Relaxed structures: Fm-3m Pd(111) on Im-3m Ta(110)

6 cells of Pd(111) on 5 of Ta(110), with [10-1] along [1-13]; the film is strained by −0.4% and −2.4% in the plane and +1.6% along its normal. The learned potential PET-MAD placed the film on the substrate, for up to three pairs of terminations. DFT then relaxed up to 6 Å on each side of the interface, with the rest of the substrate held and the rest of the film rigid, and the same atoms of each slab alone.

The strained slab of Fm-3m Pd(111) alone (Pd36), relaxed in r2SCAN+rVV10:
36
Lattice="0.9509 5.3791 0 -6.6563 2.6896 0 0 0 25.6" pbc="T T F"
Pd -3.533 1.798 7.131
Pd -0.997 2.694 7.13
Pd -5.593 3.59 7.13
Pd -3.057 4.487 7.131
Pd -0.522 5.384 7.131
Pd -5.118 6.28 7.13
Pd -0.461 1.221 9.405
Pd -5.057 2.118 9.405
Pd -2.521 3.014 9.406
Pd 0.014 3.911 9.405
Pd -4.582 4.807 9.405
Pd -2.046 5.704 9.406
Pd -1.991 1.533 11.665
Pd -4.051 3.326 11.665
Pd -1.516 4.222 11.665
Pd -6.112 5.119 11.664
Pd -3.576 6.015 11.665
Pd -5.636 7.808 11.664
Pd -3.511 1.868 13.928
Pd -0.975 2.764 13.928
Pd -5.572 3.661 13.928
Pd -3.036 4.557 13.928
Pd -0.5 5.454 13.928
Pd -5.096 6.35 13.928
Pd -0.449 1.275 16.189
Pd -5.045 2.172 16.189
Pd -2.51 3.068 16.189
Pd 0.026 3.965 16.189
Pd -4.57 4.862 16.189
Pd -2.034 5.758 16.189
Pd -1.983 1.584 18.479
Pd -4.043 3.377 18.479
Pd -1.507 4.273 18.479
Pd -6.103 5.17 18.479
Pd -3.567 6.066 18.479
Pd -5.628 7.859 18.479
